Relaxed structures from a DFT study of C on Si's site at the single Shockley stacking fault (3,1) on (0001) in SiC (P63mc); 4H polytype

They can include metastable forms, forms that only their symmetry keeps from distorting, and reference structures, such as a clean host or a free molecule. Many lattices were held, and may come from another functional. Learned potentials proposed many of the starting structures, and made any amorphous part.

A periodic cell with the fault and a point defect at one site (145 C and 143 Si atoms), relaxed in r2SCAN:
288
Lattice="9.2277 -5.3276 0 0 10.6552 0 -1.538 -0.8879 30.2142" pbc="T T T"
C 4.615 -2.664 1.889
C 7.691 -2.663 1.889
C 0.002 0.001 1.89
C 3.078 0 1.89
C 6.153 0 1.89
C 1.54 2.664 1.89
C 4.615 2.664 1.89
C 7.691 2.664 1.89
C 0.001 5.328 1.89
C 3.077 5.328 1.89
C 6.153 5.328 1.89
C 1.539 7.992 1.889
Si 7.691 -4.439 2.514
Si 3.077 -1.776 2.514
Si 6.153 -1.776 2.514
Si 1.539 0.888 2.514
Si 4.615 0.888 2.515
Si 7.691 0.888 2.514
Si 0.001 3.552 2.514
Si 3.077 3.552 2.515
Si 6.153 3.552 2.515
Si 1.539 6.216 2.514
Si 4.615 6.216 2.514
Si 0.001 8.88 2.514
C 7.691 -4.44 4.403
C 3.077 -1.776 4.403
C 6.153 -1.776 4.403
C 1.539 0.888 4.403
C 4.615 0.888 4.404
C 7.691 0.888 4.403
C 0.001 3.551 4.403
C 3.077 3.551 4.404
C 6.153 3.551 4.404
C 1.539 6.215 4.403
C 4.615 6.215 4.403
C 0.001 8.879 4.403
Si 6.153 -3.552 5.035
Si 1.539 -0.888 5.035
Si 4.615 -0.889 5.035
Si 7.69 -0.888 5.035
Si 0.001 1.776 5.035
Si 3.077 1.775 5.036
Si 6.153 1.776 5.036
Si 1.538 4.439 5.035
Si 4.615 4.439 5.036
Si 7.691 4.439 5.035
Si 0.001 7.103 5.035
Si 3.077 7.103 5.035
C 6.152 -3.553 6.931
C 1.538 -0.889 6.93
C 4.614 -0.889 6.931
C 7.69 -0.889 6.931
C 0 1.775 6.931
C 3.076 1.775 6.931
C 6.152 1.775 6.931
C 1.538 4.439 6.931
C 4.614 4.439 6.931
C 7.69 4.439 6.931
C 0 7.103 6.931
C 3.076 7.103 6.931
Si 7.69 -4.44 7.556
Si 3.076 -1.777 7.556
Si 6.152 -1.777 7.556
Si 1.538 0.887 7.555
Si 4.614 0.887 7.555
Si 7.69 0.887 7.556
Si 0 3.551 7.556
Si 3.076 3.551 7.555
Si 6.152 3.551 7.556
Si 1.538 6.215 7.556
Si 4.614 6.215 7.556
Si 0 8.878 7.556
C 7.69 -4.44 9.445
C 3.076 -1.777 9.445
C 6.152 -1.777 9.445
C 1.538 0.887 9.444
C 4.614 0.887 9.444
C 7.69 0.887 9.445
C 0 3.551 9.445
C 3.076 3.551 9.444
C 6.152 3.551 9.445
C 1.538 6.215 9.445
C 4.614 6.215 9.445
C 0 8.878 9.445
Si 4.614 -2.665 10.077
Si 7.689 -2.664 10.077
Si 0 -0.001 10.076
Si 3.076 -0.001 10.076
Si 6.152 -0.001 10.076
Si 1.538 2.663 10.076
Si 4.614 2.663 10.076
Si 7.69 2.663 10.077
Si 0 5.327 10.077
Si 3.076 5.327 10.076
Si 6.152 5.327 10.077
Si 1.538 7.99 10.077
C 4.614 -2.665 11.974
C 7.689 -2.664 11.974
C 0 -0.001 11.971
C 3.076 -0.001 11.97
C 6.153 -0.001 11.972
C 1.538 2.663 11.97
C 4.614 2.663 11.97
C 7.691 2.664 11.974
C 0 5.327 11.974
C 3.076 5.328 11.971
C 6.153 5.327 11.974
C 1.538 7.99 11.974
Si 7.691 -4.439 12.599
Si 3.076 -1.776 12.598
Si 6.151 -1.776 12.599
Si 1.537 0.887 12.594
Si 4.615 0.887 12.594
Si 7.689 0.888 12.599
Si 0.001 3.551 12.598
Si 3.076 3.552 12.594
Si 6.152 3.551 12.598
Si 1.538 6.214 12.599
Si 4.614 6.214 12.599
Si 0.001 8.879 12.599
C 7.692 -4.438 14.491
C 3.076 -1.776 14.487
C 6.149 -1.775 14.491
C 1.538 0.887 14.482
C 4.614 0.887 14.482
C 7.688 0.889 14.491
C 0 3.551 14.487
C 3.076 3.551 14.482
C 6.152 3.551 14.487
C 1.538 6.212 14.491
C 4.615 6.212 14.491
C 0.003 8.88 14.491
Si 6.152 -3.552 15.116
Si 1.543 -0.884 15.117
Si 4.61 -0.885 15.117
Si 7.69 -0.888 15.113
Si 0.006 1.777 15.117
Si 3.076 1.775 15.099
Si 6.146 1.777 15.117
Si 1.539 4.433 15.117
Si 4.613 4.433 15.117
Si 7.69 4.439 15.113
Si 0 7.103 15.116
Si 3.076 7.102 15.113
C 6.152 -3.552 17.006
C 1.547 -0.878 17.012
C 4.606 -0.878 17.012
C 7.692 -0.889 16.999
C 0.013 1.778 17.012
C 3.076 1.775 16.973
C 6.139 1.777 17.012
C 1.543 4.427 17.012
C 4.609 4.427 17.012
C 7.689 4.439 16.999
C 0 7.103 17.006
C 3.076 7.105 16.999
Si 4.611 -2.656 17.629
Si 7.699 -2.666 17.629
Si -0.002 -0.001 17.631
Si 6.154 -0.002 17.631
Si 7.681 2.662 17.629
Si 0.006 5.321 17.629
Si 3.076 5.329 17.631
Si 6.146 5.32 17.629
Si 1.541 8 17.629
Si 3.076 0.039 17.655
Si 1.573 2.644 17.655
Si 4.58 2.643 17.655
C 7.724 -2.673 19.52
C 4.605 -2.631 19.519
C -0.012 -0.007 19.518
C 6.164 -0.007 19.518
C 7.656 2.654 19.519
C 0.025 5.303 19.519
C 3.076 5.341 19.518
C 6.127 5.302 19.519
C 1.547 8.025 19.519
C 3.076 0.197 19.581
C 1.709 2.565 19.581
C 4.442 2.565 19.581
Si 6.152 -3.552 20.144
Si 7.701 -0.894 20.148
C 3.076 1.776 20.141
Si 7.679 4.433 20.148
Si 0 7.103 20.144
Si 3.076 7.116 20.148
Si 1.545 -0.836 20.152
Si 4.607 -0.836 20.152
Si 0.049 1.756 20.152
Si 6.103 1.756 20.152
Si 1.579 4.407 20.152
Si 4.572 4.407 20.152
C 3.076 1.775 21.835
C 6.152 -3.552 22.032
C 1.532 -0.886 22.035
C 4.619 -0.886 22.035
C 7.693 -0.89 22.037
C -0.001 1.77 22.035
C 6.152 1.77 22.035
C 1.542 4.443 22.035
C 4.609 4.443 22.035
C 7.686 4.437 22.037
C 0 7.103 22.032
C 3.076 7.107 22.037
Si 3.076 0.017 22.605
Si 1.553 2.655 22.605
Si 4.599 2.655 22.605
Si 4.615 -2.661 22.655
Si 7.691 -2.667 22.655
Si -0.003 -0.002 22.661
Si 6.154 -0.002 22.661
Si 7.688 2.661 22.655
Si 0.003 5.327 22.655
Si 3.076 5.331 22.661
Si 6.148 5.327 22.655
Si 1.536 7.994 22.655
C 4.616 -2.661 24.541
C 7.691 -2.666 24.541
C -0.002 -0.001 24.544
C 3.076 0.017 24.509
C 6.154 -0.001 24.544
C 1.553 2.656 24.509
C 4.6 2.656 24.509
C 7.688 2.661 24.541
C 0.003 5.327 24.541
C 3.076 5.33 24.544
C 6.149 5.328 24.541
C 1.537 7.994 24.541
Si 7.689 -4.442 25.173
Si 3.076 -1.766 25.157
Si 6.155 -1.776 25.173
Si 1.541 0.889 25.16
Si 4.612 0.889 25.16
Si 7.691 0.886 25.173
Si 0.009 3.547 25.157
Si 3.076 3.549 25.16
Si 6.144 3.547 25.157
Si 1.539 6.218 25.173
Si 4.613 6.218 25.173
Si -0.002 8.879 25.173
C 7.69 -4.441 27.066
C 3.077 -1.77 27.056
C 6.155 -1.776 27.066
C 1.54 0.889 27.058
C 4.614 0.889 27.058
C 7.692 0.887 27.066
C 0.006 3.549 27.056
C 6.148 3.549 27.056
C 3.077 3.551 27.058
C 1.54 6.218 27.066
C 4.614 6.218 27.066
C -0.001 8.88 27.066
Si 4.614 -2.661 27.686
Si 7.693 -2.664 27.687
Si 0.002 0.001 27.687
Si 3.077 0.003 27.686
Si 6.152 0.001 27.687
Si 1.541 2.663 27.685
Si 4.613 2.663 27.685
Si 7.689 2.664 27.687
Si 0.003 5.326 27.687
Si 3.077 5.327 27.687
Si 6.151 5.326 27.686
Si 1.54 7.994 27.686
C 4.615 -2.662 29.576
C 7.693 -2.663 29.576
C 0.003 0.001 29.577
C 3.078 0.001 29.576
C 6.153 0.001 29.577
C 1.54 2.664 29.575
C 4.615 2.664 29.575
C 7.69 2.665 29.576
C 0.002 5.327 29.576
C 3.078 5.327 29.576
C 6.153 5.327 29.576
C 1.541 7.993 29.576
Si 3.078 -3.551 30.208
Si 6.153 -3.551 30.207
Si -1.536 -0.887 30.208
Si 1.54 -0.887 30.208
Si 4.615 -0.887 30.208
Si 0.002 1.777 30.208
Si 3.078 1.777 30.208
Si 6.153 1.777 30.208
Si -1.537 4.441 30.208
Si 1.54 4.44 30.208
Si 4.615 4.44 30.208
Si 0.002 7.104 30.207

A periodic cell with the fault and a point defect at one site (145 C and 143 Si atoms), relaxed in r2SCAN:
288
Lattice="9.2277 -5.3276 0 0 10.6552 0 -1.538 -0.8879 30.2142" pbc="T T T"
Si 4.608 -2.657 0.008
Si 7.689 -2.663 0.012
Si 0.036 0.021 0.036
Si 3.041 0.021 0.036
Si 6.143 0.002 0.008
Si 1.538 2.623 0.036
Si 4.615 2.665 0.012
Si 7.695 2.671 0.008
Si 0.003 5.32 0.008
Si 3.073 5.32 0.008
Si 6.161 5.329 0.008
Si 1.538 7.99 0.012
C 7.68 -2.658 1.901
C 4.591 -2.64 1.898
C 6.12 0.008 1.898
C 4.624 2.67 1.901
C 7.713 2.688 1.898
C 0.01 5.296 1.898
C 3.067 5.296 1.898
C 6.184 5.336 1.898
C 1.538 7.981 1.901
C 0.171 0.099 1.963
C 2.906 0.098 1.963
C 1.538 2.468 1.963
Si 7.738 -4.425 2.526
Si 6.143 -1.77 2.521
Si 3.039 -1.741 2.526
C 1.538 0.888 2.525
Si 4.566 0.903 2.526
Si 7.69 0.888 2.518
Si 0.012 3.503 2.526
Si 3.065 3.503 2.526
Si 6.161 3.557 2.521
Si 1.538 6.205 2.521
Si 4.614 6.216 2.518
Si 0.037 8.914 2.526
C 1.538 0.888 4.202
C 7.689 -4.439 4.403
C 3.075 -1.777 4.403
C 6.149 -1.775 4.403
C 4.615 0.889 4.403
C 7.69 0.888 4.402
C -0.001 3.552 4.403
C 3.077 3.552 4.403
C 6.154 3.553 4.404
C 1.538 6.213 4.404
C 4.614 6.216 4.402
C 0 8.878 4.403
Si 6.152 -3.551 5.03
Si 1.538 -0.87 4.983
Si 4.612 -0.887 5.03
Si 7.688 -0.889 5.03
Si 0.015 1.767 4.983
Si 3.06 1.767 4.983
Si 6.151 1.777 5.03
Si 1.538 4.438 5.03
Si 4.614 4.438 5.03
Si 7.691 4.441 5.03
Si 0.001 7.103 5.03
Si 3.074 7.103 5.03
C 6.153 -3.552 6.922
C 1.537 -0.872 6.893
C 4.615 -0.889 6.92
C 7.69 -0.889 6.922
C 0.013 1.768 6.893
C 3.061 1.768 6.892
C 6.15 1.775 6.922
C 1.537 4.441 6.92
C 4.612 4.438 6.922
C 7.688 4.438 6.92
C 0 7.105 6.922
C 3.075 7.105 6.922
Si 7.695 -4.44 7.534
Si 3.072 -1.771 7.534
Si 6.152 -1.777 7.545
Si 1.537 0.888 7.539
Si 4.607 0.887 7.534
Si 7.689 0.888 7.546
Si 0.002 3.546 7.534
Si 3.072 3.546 7.534
Si 6.151 3.551 7.545
Si 1.537 6.216 7.545
Si 4.613 6.215 7.546
Si 0.002 8.884 7.534
C 7.693 -4.438 9.426
C 3.072 -1.774 9.426
C 6.151 -1.775 9.433
C 1.538 0.888 9.428
C 4.61 0.89 9.426
C 7.689 0.888 9.433
C 0 3.548 9.426
C 3.076 3.548 9.426
C 6.152 3.552 9.433
C 1.538 6.215 9.433
C 4.614 6.216 9.433
C 0.003 8.882 9.426
Si 4.612 -2.662 10.061
Si 7.69 -2.664 10.061
Si 0.001 0.001 10.061
Si 3.075 0.001 10.061
Si 6.15 0.002 10.061
Si 1.538 2.663 10.061
Si 4.614 2.664 10.061
Si 7.692 2.665 10.061
Si 0 5.325 10.061
Si 3.076 5.325 10.061
Si 6.154 5.329 10.061
Si 1.538 7.992 10.061
C 4.613 -2.662 11.957
C 7.69 -2.663 11.957
C 0.001 0.001 11.957
C 3.076 0.001 11.957
C 6.151 0.002 11.957
C 1.538 2.664 11.956
C 4.614 2.665 11.957
C 7.692 2.665 11.956
C 0 5.327 11.956
C 3.077 5.327 11.957
C 6.154 5.329 11.957
C 1.538 7.992 11.957
Si 7.691 -4.439 12.583
Si 3.076 -1.775 12.583
Si 6.152 -1.775 12.581
Si 1.539 0.889 12.582
Si 4.614 0.889 12.583
Si 7.69 0.889 12.581
Si 0.001 3.552 12.583
Si 3.076 3.552 12.583
Si 6.153 3.553 12.581
Si 1.539 6.215 12.582
Si 4.614 6.216 12.581
Si 0.001 8.88 12.583
C 7.691 -4.439 14.473
C 3.077 -1.775 14.473
C 6.153 -1.775 14.472
C 1.539 0.889 14.473
C 4.615 0.889 14.473
C 7.691 0.889 14.472
C 0.001 3.553 14.473
C 3.077 3.553 14.473
C 6.153 3.553 14.472
C 1.539 6.216 14.472
C 4.615 6.217 14.472
C 0.001 8.881 14.473
Si 6.153 -3.551 15.099
Si 1.539 -0.887 15.1
Si 4.615 -0.887 15.099
Si 7.691 -0.887 15.099
Si 0.001 1.777 15.1
Si 3.077 1.777 15.1
Si 6.153 1.777 15.099
Si 1.539 4.441 15.099
Si 4.615 4.441 15.099
Si 7.691 4.441 15.099
Si 0.001 7.104 15.099
Si 3.077 7.104 15.099
C 6.152 -3.551 16.989
C 1.539 -0.887 16.989
C 4.615 -0.887 16.989
C 7.69 -0.887 16.989
C 0.001 1.777 16.989
C 3.076 1.777 16.99
C 6.152 1.777 16.989
C 1.539 4.441 16.989
C 4.615 4.441 16.989
C 7.69 4.441 16.989
C 0.001 7.104 16.989
C 3.077 7.104 16.989
Si 4.614 -2.663 17.621
Si 7.69 -2.663 17.621
Si 0.001 0.001 17.621
Si 3.077 0.001 17.621
Si 6.152 0.001 17.621
Si 1.539 2.665 17.621
Si 4.614 2.665 17.621
Si 7.69 2.665 17.621
Si 0 5.328 17.621
Si 3.076 5.328 17.621
Si 6.152 5.328 17.621
Si 1.539 7.992 17.621
C 4.614 -2.664 19.516
C 7.69 -2.663 19.516
C 0 0 19.515
C 3.076 0 19.516
C 6.152 0 19.516
C 1.538 2.664 19.516
C 4.614 2.664 19.515
C 7.69 2.664 19.515
C 0 5.328 19.516
C 3.076 5.328 19.516
C 6.152 5.328 19.515
C 1.538 7.992 19.515
Si 6.152 -3.551 20.146
Si 1.538 -0.888 20.146
Si 4.614 -0.888 20.146
Si 7.69 -0.887 20.146
Si 0 1.776 20.146
Si 3.076 1.776 20.146
Si 6.152 1.776 20.146
Si 1.538 4.44 20.146
Si 4.614 4.44 20.146
Si 7.69 4.44 20.146
Si 0 7.104 20.146
Si 3.076 7.104 20.146
C 6.152 -3.552 22.041
C 1.538 -0.888 22.04
C 4.614 -0.888 22.042
C 7.69 -0.887 22.042
C 0 1.776 22.04
C 3.076 1.776 22.041
C 6.151 1.776 22.042
C 1.538 4.44 22.042
C 4.613 4.439 22.041
C 7.689 4.439 22.04
C 0 7.103 22.041
C 3.076 7.103 22.042
Si 4.614 -2.664 22.668
Si 7.69 -2.663 22.666
Si 0 0 22.665
Si 3.076 0 22.666
Si 6.152 0 22.668
Si 1.538 2.664 22.666
Si 4.613 2.664 22.668
Si 7.689 2.664 22.666
Si 0 5.328 22.668
Si 3.076 5.328 22.668
Si 6.151 5.327 22.666
Si 1.538 7.991 22.666
C 4.614 -2.664 24.558
C 7.69 -2.663 24.554
C 0 0 24.553
C 3.076 -0.001 24.554
C 6.152 0 24.558
C 1.537 2.664 24.554
C 4.613 2.663 24.558
C 7.689 2.664 24.554
C 0 5.328 24.558
C 3.076 5.327 24.558
C 6.151 5.327 24.554
C 1.538 7.991 24.554
Si 7.689 -4.439 25.184
Si 3.076 -1.776 25.188
Si 6.153 -1.776 25.19
Si 1.539 0.888 25.184
Si 4.613 0.887 25.19
Si 7.689 0.89 25.19
Si 0 3.551 25.188
Si 3.074 3.551 25.19
Si 6.152 3.552 25.188
Si 1.538 6.217 25.19
Si 4.615 6.214 25.19
Si 0 8.878 25.184
C 7.69 -4.44 27.077
C 3.076 -1.776 27.083
C 6.156 -1.777 27.087
C 1.538 0.888 27.077
C 4.611 0.886 27.086
C 7.689 0.892 27.087
C 0 3.552 27.083
C 3.073 3.55 27.087
C 6.152 3.552 27.083
C 1.539 6.219 27.087
C 4.617 6.213 27.087
C 0 8.879 27.078
Si 4.615 -2.664 27.706
Si 7.695 -2.668 27.712
Si 0 0 27.692
Si 3.07 -0.002 27.712
Si 6.152 0 27.709
Si 1.533 2.659 27.712
Si 4.613 2.663 27.706
Si 7.691 2.67 27.712
Si 0 5.329 27.706
Si 3.076 5.328 27.709
Si 6.158 5.326 27.712
Si 1.537 7.998 27.712
C 4.613 -2.663 29.592
C 7.699 -2.674 29.606
C 0.001 0 29.566
C 3.063 -0.002 29.606
C 6.152 0 29.598
C 1.53 2.654 29.606
C 4.615 2.665 29.592
C 7.694 2.677 29.606
C 0 5.327 29.592
C 3.076 5.328 29.598
C 6.165 5.325 29.606
C 1.533 8.004 29.606

A periodic cell with the fault and a point defect at one site (145 C and 143 Si atoms), relaxed in r2SCAN:
288
Lattice="9.2277 -5.3276 0 0 10.6552 0 -1.538 -0.8879 30.2142" pbc="T T T"
Si 4.625 -2.67 0.003
Si 7.73 -2.696 0.009
Si 3.028 -0.019 0.009
Si 6.152 0.001 0.004
Si 1.498 2.632 0.009
Si 4.603 2.658 0.003
Si 7.698 2.715 0.009
Si 0 5.34 0.003
Si 3.077 5.328 0.004
Si 6.2 5.309 0.009
Si 1.531 8.043 0.009
C 0 0 1.692
C 4.617 -2.665 1.893
C 7.694 -2.659 1.893
C 3.078 -0.005 1.893
C 6.152 0 1.892
C 1.534 2.668 1.893
C 4.611 2.663 1.893
C 7.684 2.666 1.893
C 0 5.331 1.893
C 3.076 5.328 1.892
C 6.151 5.322 1.893
C 1.544 7.993 1.893
Si 7.705 -4.448 2.461
Si 3.079 -1.777 2.517
Si 6.155 -1.776 2.512
Si 1.523 0.879 2.46
Si 4.612 0.886 2.512
Si 7.689 0.891 2.512
Si 0 3.555 2.518
Si 3.073 3.552 2.512
Si 6.149 3.55 2.517
Si 1.539 6.219 2.512
Si 4.616 6.214 2.512
Si 0 8.897 2.46
C 7.703 -4.448 4.365
C 3.078 -1.777 4.401
C 6.154 -1.776 4.397
C 1.523 0.879 4.365
C 4.612 0.886 4.397
C 7.688 0.89 4.397
C 0 3.554 4.401
C 3.073 3.551 4.397
C 6.149 3.551 4.4
C 1.539 6.218 4.397
C 4.615 6.213 4.397
C -0.001 8.896 4.365
Si 6.159 -3.557 5.013
Si 1.535 -0.887 5.016
Si 4.614 -0.89 5.029
Si 7.69 -0.886 5.029
Si -0.001 1.773 5.016
Si 3.067 1.771 5.014
Si 6.149 1.776 5.029
Si 1.536 4.442 5.029
Si 4.612 4.438 5.029
Si 7.692 4.441 5.016
Si 0 7.113 5.013
Si 3.078 7.103 5.029
C 6.156 -3.555 6.912
C 1.536 -0.888 6.914
C 4.614 -0.889 6.922
C 7.69 -0.887 6.922
C -0.001 1.775 6.914
C 3.07 1.773 6.912
C 6.149 1.775 6.922
C 1.537 4.441 6.922
C 4.612 4.438 6.922
C 7.69 4.44 6.914
C -0.001 7.109 6.912
C 3.077 7.103 6.922
Si 7.691 -4.441 7.542
Si 3.075 -1.776 7.543
Si 6.153 -1.778 7.543
Si 1.535 0.887 7.542
Si 4.611 0.887 7.543
Si 7.69 0.89 7.543
Si 3.074 3.55 7.543
Si -0.001 3.551 7.543
Si 6.152 3.552 7.543
Si 1.537 6.218 7.543
Si 4.616 6.215 7.543
Si -0.001 8.881 7.542
C 7.69 -4.44 9.432
C 3.075 -1.775 9.432
C 6.152 -1.777 9.432
C 1.538 0.888 9.432
C 4.613 0.889 9.432
C 7.691 0.889 9.432
C 0 3.551 9.433
C 3.076 3.551 9.432
C 6.153 3.552 9.432
C 1.537 6.217 9.432
C 4.615 6.216 9.432
C 0 8.88 9.432
Si 4.614 -2.663 10.064
Si 7.69 -2.664 10.064
Si 0 0 10.064
Si 3.076 0.001 10.065
Si 6.152 0 10.063
Si 1.538 2.664 10.065
Si 4.615 2.664 10.064
Si 7.691 2.665 10.064
Si 0 5.328 10.064
Si 3.076 5.328 10.063
Si 6.153 5.328 10.064
Si 1.538 7.992 10.064
C 4.615 -2.663 11.96
C 7.691 -2.663 11.96
C 0.001 0.001 11.96
C 3.077 0.001 11.96
C 6.153 0.001 11.959
C 1.539 2.664 11.96
C 4.615 2.665 11.96
C 7.691 2.665 11.96
C 0.001 5.328 11.96
C 3.077 5.328 11.959
C 6.153 5.329 11.96
C 1.539 7.992 11.96
Si 7.691 -4.439 12.586
Si 3.077 -1.775 12.586
Si 6.153 -1.775 12.585
Si 1.539 0.889 12.586
Si 4.615 0.889 12.585
Si 7.691 0.889 12.585
Si 0.001 3.553 12.585
Si 3.077 3.553 12.585
Si 6.153 3.553 12.585
Si 1.539 6.216 12.585
Si 4.615 6.217 12.585
Si 0.001 8.88 12.585
C 7.691 -4.438 14.476
C 3.077 -1.775 14.476
C 6.153 -1.774 14.475
C 1.539 0.889 14.476
C 4.615 0.889 14.475
C 7.691 0.889 14.475
C 0.002 3.553 14.476
C 3.077 3.553 14.475
C 6.153 3.553 14.476
C 1.54 6.217 14.475
C 4.615 6.217 14.475
C 0.002 8.881 14.476
Si 6.153 -3.55 15.102
Si 1.54 -0.887 15.103
Si 4.615 -0.887 15.102
Si 7.691 -0.886 15.102
Si 0.001 1.777 15.102
Si 3.077 1.777 15.102
Si 6.153 1.777 15.102
Si 1.539 4.441 15.102
Si 4.615 4.441 15.102
Si 7.691 4.441 15.102
Si 0.002 7.105 15.102
Si 3.078 7.105 15.102
C 6.153 -3.55 16.992
C 1.54 -0.887 16.993
C 4.615 -0.887 16.993
C 7.691 -0.887 16.993
C 0.002 1.777 16.993
C 3.077 1.777 16.993
C 6.153 1.777 16.992
C 1.539 4.441 16.993
C 4.615 4.441 16.992
C 7.691 4.441 16.992
C 0.002 7.104 16.992
C 3.078 7.105 16.993
Si 4.615 -2.662 17.624
Si 7.691 -2.662 17.624
Si 0.001 0.001 17.624
Si 3.078 0.001 17.624
Si 6.153 0.001 17.624
Si 1.539 2.665 17.624
Si 4.615 2.665 17.624
Si 7.691 2.665 17.623
Si 0.001 5.329 17.624
Si 3.077 5.329 17.624
Si 6.153 5.329 17.623
Si 1.539 7.992 17.624
C 4.615 -2.663 19.52
C 7.691 -2.663 19.519
C 0.001 0.001 19.518
C 3.077 0.001 19.519
C 6.152 0.001 19.519
C 1.539 2.665 19.519
C 4.615 2.664 19.519
C 7.691 2.664 19.518
C 0.001 5.328 19.52
C 3.076 5.328 19.519
C 6.153 5.329 19.518
C 1.539 7.992 19.519
Si 6.153 -3.551 20.149
Si 1.539 -0.887 20.148
Si 7.691 -0.887 20.15
Si 0.001 1.777 20.149
Si 3.076 1.777 20.15
Si 6.152 1.777 20.149
Si 4.615 4.44 20.148
Si 7.691 4.44 20.147
Si 0.001 7.104 20.149
Si 3.077 7.104 20.15
Si 4.615 -0.887 20.152
Si 1.539 4.441 20.151
C 6.152 -3.551 22.043
C 1.538 -0.888 22.043
C 4.614 -0.887 22.049
C 7.69 -0.887 22.045
C 0 1.776 22.043
C 3.076 1.776 22.045
C 6.152 1.777 22.043
C 1.538 4.44 22.049
C 4.614 4.44 22.043
C 7.69 4.44 22.041
C 0 7.104 22.043
C 3.077 7.104 22.045
Si 4.615 -2.665 22.672
Si 7.69 -2.663 22.669
Si 0 0 22.667
Si 3.074 0.001 22.672
Si 6.153 0.002 22.672
Si 1.537 2.662 22.672
Si 4.614 2.664 22.669
Si 7.69 2.665 22.667
Si -0.001 5.33 22.672
Si 3.078 5.328 22.672
Si 6.152 5.328 22.667
Si 1.538 7.992 22.669
C 4.616 -2.667 24.562
C 7.69 -2.663 24.557
C -0.002 -0.001 24.554
C 3.072 0 24.562
C 6.154 0.004 24.562
C 1.536 2.66 24.562
C 4.613 2.664 24.557
C 7.69 2.667 24.554
C -0.002 5.332 24.562
C 3.081 5.328 24.562
C 6.154 5.327 24.554
C 1.539 7.991 24.557
Si 7.69 -4.44 25.186
Si 3.078 -1.778 25.189
Si 6.153 -1.773 25.189
Si 1.528 0.882 25.199
Si 4.611 0.888 25.189
Si 7.69 0.9 25.199
Si 3.075 3.549 25.189
Si -0.001 3.555 25.189
Si 6.153 3.553 25.186
Si 1.541 6.216 25.189
Si 4.624 6.21 25.199
Si 0 8.88 25.186
C 7.69 -4.437 27.077
C 3.081 -1.781 27.082
C 6.154 -1.769 27.082
C 1.516 0.876 27.106
C 4.607 0.887 27.082
C 7.69 0.913 27.106
C 3.071 3.546 27.082
C -0.002 3.559 27.082
C 6.15 3.551 27.077
C 1.545 6.214 27.082
C 4.635 6.203 27.106
C 0.002 8.878 27.077
Si 4.623 -2.668 27.706
Si 7.69 -2.66 27.701
Si -0.035 -0.02 27.733
Si 3.067 -0.005 27.706
Si 6.152 0.01 27.706
Si 1.529 2.659 27.706
Si 4.611 2.662 27.701
Si 7.69 2.704 27.733
Si 0 5.338 27.706
Si 3.085 5.322 27.706
Si 6.187 5.308 27.733
Si 1.541 7.99 27.701
C 4.638 -2.685 29.59
C 7.69 -2.652 29.585
C 3.045 -0.01 29.59
C 6.159 0.032 29.59
C 1.514 2.642 29.59
C 4.604 2.658 29.585
C 3.108 5.318 29.59
C -0.007 5.36 29.59
C 1.548 7.986 29.585
C -0.166 -0.096 29.651
C 7.69 2.856 29.651
C 6.319 5.232 29.651
C -1.538 -0.888 30.208
